Relaxed point defects in ThGe (Fm-3m)

Each is one defect in a periodic cell, named by the atoms that it adds and removes. Nearby atoms may have rearranged, and its site needn't be the most stable one. Unless it was free, the lattice is the bulk crystal's, which may come from another functional.

One Th vacancy (Ge27Th26), relaxed in r2SCAN:
53
Lattice="9.139 0 -9.139 0 -9.139 -9.139 -18.278 18.278 18.278" pbc="T T T"
Th 6.091 -6.091 -12.187
Th 3.035 -6.104 -9.139
Ge 3.046 -3.046 -9.139
Th 6.104 -3.035 -9.139
Th 0 -6.104 -6.104
Ge 0 -3.046 -6.093
Th 0 0 -6.071
Ge 3.046 0 -6.093
Th 6.104 0 -6.104
Ge 0 0 -3.076
Ge -3.042 -3.042 -3.042
Th 0 -3.035 -3.035
Th -3.035 0 -3.035
Th 3.035 0 -3.035
Ge -3.042 3.042 -3.042
Th 0 3.035 -3.035
Ge 3.042 3.042 -3.042
Th -6.071 0 0
Ge -3.076 0 0
Ge -6.093 3.046 0
Th -3.035 3.035 0
Ge 0 3.076 0
Th -6.104 6.104 0
Ge -3.046 6.093 0
Th 0 6.071 0
Ge -9.139 3.046 3.046
Th -6.091 3.048 3.048
Ge -3.042 3.042 3.042
Th -9.139 6.104 3.035
Ge -6.097 6.097 3.042
Th -3.048 6.091 3.048
Th -6.104 9.139 3.035
Ge -3.046 9.139 3.046
Ge -9.139 9.139 3.076
Th -12.187 6.091 6.091
Ge -9.139 6.093 6.093
Th -6.091 6.091 6.091
Ge -12.185 9.139 6.093
Th -9.139 9.139 6.071
Ge -6.093 9.139 6.093
Ge -9.139 12.185 6.093
Th -6.091 12.187 6.091
Ge -15.202 9.139 9.139
Th -12.207 9.139 9.139
Ge -9.139 9.139 9.139
Ge -12.185 12.185 9.139
Th -9.139 12.207 9.139
Ge -9.139 15.202 9.139
Ge -15.236 12.181 12.181
Th -12.187 12.187 12.187
Th -15.23 15.23 12.187
Ge -12.181 15.236 12.181
Ge -15.236 15.236 15.236

One Ge vacancy (Ge26Th27), relaxed in r2SCAN:
53
Lattice="9.139 0 -9.139 0 -9.139 -9.139 -18.278 18.278 18.278" pbc="T T T"
Ge 3.046 -6.093 -12.164
Th 6.091 -6.093 -12.187
Th 3.046 -6.093 -9.187
Ge 0.015 -6.093 -9.124
Ge 3.046 -3.061 -9.124
Th 6.093 -3.046 -9.139
Ge -3.025 -6.093 -6.093
Th -0.048 -6.093 -6.093
Ge 0.015 -3.061 -6.093
Th 3.046 -2.998 -6.093
Th 0.001 0.001 -6.093
Ge 3.046 -0.021 -6.093
Th 6.091 0.001 -6.093
Ge -3.061 3.046 -3.061
Ge -3.049 -3.049 -3.049
Th 0 -3.046 -3.046
Th -3.046 0 -3.046
Ge 0.002 0.002 -3.049
Th 3.046 0.001 -3.048
Th -6.093 3.046 -2.998
Th 0.001 3.046 -3.048
Ge -9.137 0.002 0.002
Th -6.093 0.001 0.001
Ge -3.049 0.002 0.002
Th 0 0 0
Th -9.138 3.046 0.001
Ge -6.093 3.046 -0.021
Th -3.048 3.046 0.001
Ge -9.137 6.09 0.002
Th -6.093 6.091 0.001
Ge -3.049 6.09 0.002
Th 0 6.093 0
Th -12.137 3.046 3.046
Ge -9.16 3.046 3.046
Th -6.093 3.046 3.046
Th -9.138 6.091 3.046
Ge -6.093 6.114 3.046
Th -3.048 6.091 3.046
Th -6.093 9.091 3.046
Ge -9.124 9.154 3.046
Ge -3.061 9.154 3.046
Th -12.185 6.093 6.093
Ge -9.137 6.09 6.09
Th -6.093 6.091 6.091
Ge -12.188 9.141 6.09
Th -9.139 9.139 6.093
Ge -6.093 9.154 6.078
Ge -9.124 12.185 6.078
Th -12.185 9.139 9.139
Ge -15.232 9.154 9.154
Ge -12.2 12.185 9.154
Ge -12.2 15.217 12.185
Ge -15.232 15.217 15.217
